Relaxed surfaces of Nb4C3 (C2/c)

Miller indices refer to the conventional cell with roughly a = 6.3 Å, b = 12.6 Å, c = 5.4 Å, beta = 125.3°. A slab's termination, or an adsorbate's site, needn't be the most stable one. Unless it was free, the lattice is the bulk crystal's, which may come from another functional.

A (001) slab (12 C and 16 Nb atoms), relaxed in RPBE:
28
Lattice="6.2937 0 0 -3.1469 6.3423 0 0 0 21.7671" pbc="T T F"
C 0.79 0.8 7.415
C 0.793 4.008 7.422
C 3.938 3.953 7.412
Nb -0.714 2.45 7.636
Nb 2.285 2.49 7.633
Nb 2.437 5.493 7.632
Nb -0.857 5.492 7.652
Nb 0.798 0.802 9.697
C 2.351 2.345 9.741
C -0.784 2.39 9.749
Nb 0.763 3.939 9.8
Nb 3.944 3.939 9.789
C -0.79 5.555 9.761
Nb 3.938 0.809 9.862
Nb -0.791 5.533 11.905
C 3.937 0.787 12.006
Nb -0.797 2.404 11.978
Nb 2.384 2.403 11.968
C 0.796 3.998 12.026
C 3.931 3.952 12.018
Nb 2.348 5.54 12.07
Nb 0.71 0.85 14.135
Nb 4.004 0.85 14.116
Nb 0.862 3.853 14.134
Nb 3.861 3.892 14.131
C 2.354 2.334 14.345
C -0.791 2.39 14.355
C 2.357 5.542 14.352

A (001) slab with CO added as an adsorbate (13 C, 16 Nb and 1 O atoms), relaxed in RPBE with the first 14 atoms held:
30
Lattice="6.2937 0 0 -3.1469 6.3423 0 0 0 21.7671" pbc="T T F"
C 0.79 0.8 6.165
C 0.793 4.008 6.172
C 3.938 3.953 6.162
Nb -0.714 2.45 6.386
Nb 2.285 2.49 6.383
Nb -0.857 5.492 6.402
Nb 2.437 5.493 6.382
Nb 0.798 0.802 8.447
C 2.351 2.345 8.491
C -0.784 2.39 8.499
Nb 0.763 3.939 8.55
Nb 3.944 3.939 8.539
C -0.79 5.555 8.511
Nb 3.938 0.809 8.612
Nb -0.794 2.405 10.718
Nb 2.384 2.39 10.72
Nb -0.776 5.541 10.689
C 3.954 0.793 10.762
C 3.939 3.947 10.765
C 0.804 3.99 10.783
Nb 2.354 5.533 10.776
Nb 0.779 0.801 12.904
Nb 3.97 0.818 12.887
Nb 0.815 3.883 12.918
Nb 3.907 3.966 12.872
C 2.391 5.549 12.932
C -0.798 2.345 13.097
C 2.338 2.387 13.112
C -0.894 5.547 13.422
O 0.104 5.521 14.337
